Relaxed structures: Sr5BiAs2

One point defect at a time was put into Sr5BiAs2: As vacancy; Sr vacancy (4-fold site); Sr vacancy (3-fold site). The perfect cell has 32 atoms. Its lattice was held, and the atoms relaxed.

Sr5BiAs2 (I4/mcm), relaxed in r2SCAN:
{"group": "I4/mcm", "cell": {"a": 8.603, "c": 14.882}, "sites": [["As", "8h", 0.1565, 0.3434, 0.5], ["Bi", "4a", 0, 0, 0.25], ["Sr", "4c", 0, 0, 0], ["Sr", "16l", 0.1528, 0.3472, 0.1324]]}

Sr5BiAs2 (I4/mcm), relaxed in PBEsol:
{"group": "I4/mcm", "cell": {"a": 8.495, "c": 14.65}, "sites": [["As", "8h", 0.1549, 0.3451, 0.5], ["Bi", "4a", 0, 0, 0.25], ["Sr", "4c", 0, 0, 0], ["Sr", "16l", 0.1535, 0.3465, 0.1334]]}

A neutral As vacancy in Sr5BiAs2 (I4/mcm), 32-atom cell, relaxed in r2SCAN:
{"group": "Cmm2", "cell": {"a": 12.166, "b": 14.882, "c": 12.166}, "sites": [["As", "2a", 0, 0, 0.093], ["As", "2a", 0, 0, 0.4073], ["As", "2b", 0, 0.5, 0.6028], ["As", "4d", 0.1565, 0.5, 0.2484], ["As", "4d", 0.1576, 0, 0.7515], ["Bi", "4c", 0.25, 0.25, 0.0005], ["Bi", "4c", 0.25, 0.25, 0.5002], ["Sr", "4d", 0.2422, 0, 0.0018], ["Sr", "4d", 0.2489, 0, 0.4996], ["Sr", "4e", 0, 0.1331, 0.5978], ["Sr", "4e", 0, 0.1356, 0.9023], ["Sr", "4e", 0, 0.3661, 0.0984], ["Sr", "4e", 0, 0.3679, 0.4028], ["Sr", "8f", 0.1519, 0.134, 0.2507], ["Sr", "8f", 0.1563, 0.363, 0.7456]]}

A neutral As vacancy in Sr5BiAs2 (I4/mcm), 32-atom cell, relaxed in PBEsol:
{"group": "Cmm2", "cell": {"a": 12.014, "b": 14.65, "c": 12.014}, "sites": [["As", "2a", 0, 0, 0.0947], ["As", "2a", 0, 0, 0.4053], ["As", "2b", 0, 0.5, 0.6045], ["As", "4d", 0.1549, 0.5, 0.2486], ["As", "4d", 0.1557, 0, 0.7511], ["Bi", "4c", 0.25, 0.25, 0.0003], ["Bi", "4c", 0.25, 0.25, 0.5], ["Sr", "4d", 0.2424, 0, 0.0019], ["Sr", "4d", 0.2488, 0, 0.4996], ["Sr", "4e", 0, 0.1342, 0.5966], ["Sr", "4e", 0, 0.136, 0.9026], ["Sr", "4e", 0, 0.3656, 0.0975], ["Sr", "4e", 0, 0.3673, 0.4036], ["Sr", "8f", 0.1526, 0.1349, 0.2506], ["Sr", "8f", 0.1567, 0.3625, 0.7461]]}

A neutral Sr vacancy (4-fold site) in Sr5BiAs2 (I4/mcm), 32-atom cell, relaxed in r2SCAN:
{"group": "C2/m", "cell": {"a": 12.166, "b": 14.882, "c": 12.166, "beta": 90.0}, "sites": [["As", "4i", 0.0981, 0.5, 0.2516], ["As", "4i", 0.0985, 0, 0.7386], ["As", "4i", 0.2389, 0.5, 0.9006], ["As", "4i", 0.2492, 0.5, 0.5972], ["Bi", "4g", 0, 0.2583, 0], ["Bi", "4h", 0, 0.2504, 0.5], ["Sr", "2b", 0, 0.5, 0], ["Sr", "2c", 0, 0, 0.5], ["Sr", "2d", 0, 0.5, 0.5], ["Sr", "8j", 0.0925, 0.3693, 0.7506], ["Sr", "8j", 0.0928, 0.1248, 0.2316], ["Sr", "8j", 0.2335, 0.1247, 0.9086], ["Sr", "8j", 0.2497, 0.3691, 0.4057]]}

A neutral Sr vacancy (4-fold site) in Sr5BiAs2 (I4/mcm), 32-atom cell, relaxed in PBEsol:
{"group": "C2/m", "cell": {"a": 12.014, "b": 14.65, "c": 12.014, "beta": 90.0}, "sites": [["As", "4i", 0.0995, 0.5, 0.2513], ["As", "4i", 0.1003, 0, 0.7389], ["As", "4i", 0.2391, 0.5, 0.8987], ["As", "4i", 0.2494, 0.5, 0.5986], ["Bi", "4g", 0, 0.2586, 0], ["Bi", "4h", 0, 0.2499, 0.5], ["Sr", "2b", 0, 0.5, 0], ["Sr", "2c", 0, 0, 0.5], ["Sr", "2d", 0, 0.5, 0.5], ["Sr", "8j", 0.0922, 0.3679, 0.7505], ["Sr", "8j", 0.0922, 0.1261, 0.2326], ["Sr", "8j", 0.2345, 0.1261, 0.9092], ["Sr", "8j", 0.2496, 0.3677, 0.406]]}

A neutral Sr vacancy (3-fold site) in Sr5BiAs2 (I4/mcm), 32-atom cell, relaxed in r2SCAN:
31
Lattice="-4.3015 4.3015 -7.441 4.3015 -4.3015 -7.441 -8.6029 -8.6029 0" pbc="T T T"
Sr -4.505 -4.196 -14.585
Sr -5.648 -7.324 -12.993
Sr -2.945 -1.272 -12.915
Bi -8.577 -8.55 -11.22
Bi -4.179 -4.416 -11.059
Sr -5.636 -9.937 -9.461
Sr -7.202 -5.564 -9.455
Sr -1.379 -3.046 -9.351
Sr -5.696 -1.395 -9.44
Sr -3.001 1.301 -9.45
Sr -2.977 -7.279 -9.214
As -2.976 -10.049 -7.563
As -5.747 -7.278 -7.563
As -9.957 -5.656 -7.515
As -7.29 -2.988 -7.451
Sr -0.003 -0.011 -7.522
As -1.276 -5.577 -7.361
As 1.393 -2.908 -7.433
As -2.98 -1.355 -7.425
As -5.657 1.322 -7.425
Sr -4.196 -4.505 -7.144
Sr -5.402 -9.704 -5.653
Sr -7.324 -5.648 -5.552
Sr -1.272 -2.945 -5.474
Sr -5.66 -1.359 -5.487
Sr -2.988 1.313 -5.541
Bi -8.55 -8.577 -3.779
Bi -4.416 -4.179 -3.618
Sr -5.564 -7.202 -2.014
Sr -3.046 -1.379 -1.91
Sr -0.011 -0.003 -0.081

A neutral Sr vacancy (3-fold site) in Sr5BiAs2 (I4/mcm), 32-atom cell, relaxed in PBEsol:
31
Lattice="-4.2477 4.2477 -7.3252 4.2477 -4.2477 -7.3252 -8.4953 -8.4953 0" pbc="T T T"
Sr -4.434 -4.152 -14.383
Sr -5.578 -7.224 -12.764
Sr -2.904 -1.275 -12.7
Bi -8.481 -8.455 -11.04
Bi -4.127 -4.345 -10.885
Sr -5.567 -9.814 -9.321
Sr -7.125 -5.497 -9.326
Sr -5.637 -1.389 -9.323
Sr -2.955 1.292 -9.319
Sr -1.352 -2.992 -9.223
Sr -2.937 -7.185 -9.093
As -2.946 -9.91 -7.447
As -5.663 -7.193 -7.447
As -9.82 -5.573 -7.391
Sr -0.003 -0.01 -7.394
As -7.208 -2.96 -7.331
As 1.363 -2.885 -7.305
As -2.962 -1.325 -7.319
As -5.573 1.286 -7.319
As -1.249 -5.497 -7.243
Sr -4.152 -4.434 -7.058
Sr -5.337 -9.585 -5.53
Sr -7.224 -5.578 -5.439
Sr -1.275 -2.904 -5.375
Sr -5.59 -1.342 -5.385
Sr -2.946 1.302 -5.432
Bi -8.455 -8.481 -3.715
Bi -4.345 -4.127 -3.56
Sr -5.497 -7.125 -2.001
Sr -2.992 -1.352 -1.898
Sr -0.01 -0.003 -0.069
